Relaxed structures from a DFT study of Mg on Al's site in InAl7N8 (Cm)

They can include metastable forms and reference structures, such as a clean host or a free molecule. Learned potentials proposed many of the starting structures, and made any amorphous part.

A periodic cell (Al27In4MgN32, charge -1), relaxed in DD-RSH-CAM:
64
Lattice="-5.0701 6.3149 5.4776 5.0701 6.3149 -5.4776 -5.1002 6.3149 -5.4806" pbc="T T T"
Al -0.013 11.048 -8.198
N -0.73 9.484 -7.438
Al -2.631 9.473 -7.323
Mg -2.521 12.637 -7.312
N -0.441 12.636 -7.286
Al -2.632 15.799 -7.323
N -2.995 6.32 -5.474
N -3.168 9.479 -5.453
In -0.004 9.485 -5.486
N 2.103 9.501 -5.486
In -5.077 12.637 -5.489
N -3.169 15.793 -5.453
Al -0.034 6.322 -5.439
N 1.919 6.322 -5.446
Al -5.122 9.481 -5.439
Al -0.023 12.638 -5.443
Al -5.123 15.792 -5.439
N -3.009 12.635 -5.336
N -0.679 7.794 -4.487
Al -2.548 7.899 -4.536
Al 2.528 7.929 -4.521
N -5.752 8.011 -4.464
N -5.753 10.947 -4.464
Al -2.55 11.065 -4.501
N -0.661 11.165 -4.459
Al -2.554 14.206 -4.501
N -5.756 14.326 -4.466
N -5.754 17.262 -4.465
N 1.846 4.64 -2.786
N 1.845 8.005 -2.789
N -3.161 4.714 -2.728
Al -0.018 4.745 -2.743
Al -5.085 7.91 -2.719
N -3.162 7.931 -2.73
Al -0.018 7.898 -2.742
Al -5.103 11.034 -2.723
N -3.189 11.031 -2.689
Al -0.014 11.08 -2.721
Al -5.104 14.239 -2.726
N -3.19 14.244 -2.687
N -0.709 6.321 -1.968
N -5.801 9.474 -1.959
N -0.721 12.637 -1.956
Al -2.496 3.169 -1.823
N -0.587 3.154 -1.81
Al -2.619 6.323 -1.832
Al -2.496 9.476 -1.825
N -0.588 9.491 -1.811
Al -7.586 12.639 -1.823
N -5.664 12.637 -1.818
Al -2.612 12.637 -1.821
In -0.005 0.007 0
N -3.128 6.321 0.039
In -5.075 9.474 -0.007
N -2.968 9.46 -0.01
Al -7.619 11.057 0.943
Al -2.526 4.746 0.959
N -5.734 7.795 1.017
Al -2.529 7.899 0.957
Al -2.544 11.03 0.957
N -5.75 11.165 0.991
N -3.168 4.783 2.77
Al -5.085 7.881 2.755
N -3.17 7.863 2.769

A periodic cell (Al27In4MgN32, net moment 1 μB), relaxed in DD-RSH-CAM:
64
Lattice="-5.0701 6.3149 5.4776 5.0701 6.3149 -5.4776 -5.1002 6.3149 -5.4806" pbc="T T T"
Al -0.029 11.043 -8.194
N -0.733 9.476 -7.444
Mg -2.559 12.637 -7.383
Al -2.631 9.47 -7.326
N -0.486 12.637 -7.261
Al -2.63 15.804 -7.326
N -2.999 6.322 -5.48
In 5.062 6.322 -5.476
N -3.167 9.476 -5.452
In -0.001 9.483 -5.496
N 2.108 9.507 -5.478
N -3.167 15.798 -5.453
Al -0.035 6.322 -5.441
N 1.919 6.322 -5.449
Al -5.117 9.47 -5.447
Al -5.118 15.805 -5.447
N -3.01 12.637 -5.264
N -0.683 7.798 -4.495
Al -2.551 7.889 -4.538
Al 2.528 7.927 -4.525
N -5.754 8.013 -4.463
N -5.726 10.954 -4.475
Al -2.539 10.993 -4.455
N -0.669 11.168 -4.47
N -5.726 14.32 -4.475
Al -2.538 14.282 -4.455
N -5.754 17.261 -4.463
N 1.838 4.633 -2.79
Al -0.022 4.73 -2.759
Al -0.022 7.914 -2.759
N 1.838 8.011 -2.79
N -3.174 4.718 -2.73
Al -5.099 7.916 -2.717
N -3.174 7.926 -2.729
Al -5.101 11.042 -2.716
N -3.19 11.025 -2.679
Al -0.017 11.082 -2.72
Al -5.101 14.233 -2.717
N -3.19 14.25 -2.679
N -0.712 6.322 -2.005
N -5.803 9.484 -1.966
N -0.722 12.637 -1.958
Al -2.499 3.179 -1.813
N -0.591 3.153 -1.813
Al -2.629 6.322 -1.848
Al -2.498 9.465 -1.812
N -0.591 9.492 -1.813
Al -7.588 12.637 -1.824
N -5.665 12.637 -1.821
Al -2.608 12.637 -1.815
In -0.08 6.322 -0.055
Al -5.07 6.322 0.039
N -3.11 6.322 0.036
In -5.071 9.476 -0.018
N -2.962 9.452 0
Al -7.621 11.069 0.939
Al -2.53 4.743 0.966
N -5.739 7.791 1.008
Al -2.53 7.901 0.966
Al -2.542 11.032 0.953
N -5.753 11.162 0.983
N -3.169 4.782 2.765
Al -5.087 7.877 2.757
N -3.169 7.862 2.766

A periodic cell (Al27In4MgN32, charge +1), relaxed in DD-RSH-CAM:
64
Lattice="-5.0701 6.3149 5.4776 5.0701 6.3149 -5.4776 -5.1002 6.3149 -5.4806" pbc="T T T"
Al -0.006 11.044 -8.183
Mg -2.328 12.854 -7.488
N -0.747 9.487 -7.433
Al -2.626 15.851 -7.357
N -0.353 12.664 -7.295
Al -2.624 9.425 -7.171
N -3.199 11.891 -6.062
N 1.928 6.338 -5.478
In -5.054 6.351 -5.486
In -0.01 9.476 -5.473
N 2.084 9.521 -5.483
Al -5.115 15.797 -5.455
N -3.157 15.82 -5.463
Al -0.029 6.316 -5.428
N -3.188 9.272 -5.377
Al -5.127 9.448 -5.42
Al -0.014 12.622 -5.445
Al -2.572 10.872 -4.606
Al -2.513 7.812 -4.484
N -0.653 7.776 -4.476
Al 2.523 7.969 -4.54
N -5.767 10.936 -4.468
N -0.712 11.171 -4.477
N -5.704 14.316 -4.48
N -5.748 17.279 -4.46
N -5.775 7.99 -4.446
Al -2.487 14.512 -4.367
N 1.823 8.074 -2.819
N -3.189 11.053 -2.772
N -3.161 4.701 -2.728
Al -5.036 7.949 -2.734
N -3.155 7.942 -2.709
Al -0.036 7.906 -2.728
Al -5.109 11.049 -2.742
Al -0.028 11.093 -2.735
Al -5.127 14.238 -2.714
N -3.207 14.246 -2.707
Al -0.102 4.784 -2.594
N 1.719 4.808 -2.01
N -0.808 6.372 -1.955
N -5.794 9.49 -1.958
N -0.714 12.645 -1.952
Al -2.488 9.484 -1.865
Al -2.594 12.637 -1.883
N -0.626 3.128 -1.795
Al -2.511 3.19 -1.785
Al -2.682 6.341 -1.8
N -0.592 9.516 -1.804
Al -7.581 12.648 -1.823
N -5.66 12.639 -1.811
In -0.011 6.299 -0.043
In -5.063 9.475 -0.02
N -2.956 9.48 0
N -8.026 12.59 0.01
N -3.144 6.343 0.077
Al -2.43 11.087 0.688
Al -2.533 4.76 0.967
N -5.791 7.78 1
Al -2.501 7.905 0.968
Al -7.565 11.086 0.978
N -5.662 11.147 1.066
N -3.181 4.816 2.765
Al -5.088 7.884 2.768
N -3.172 7.918 2.764
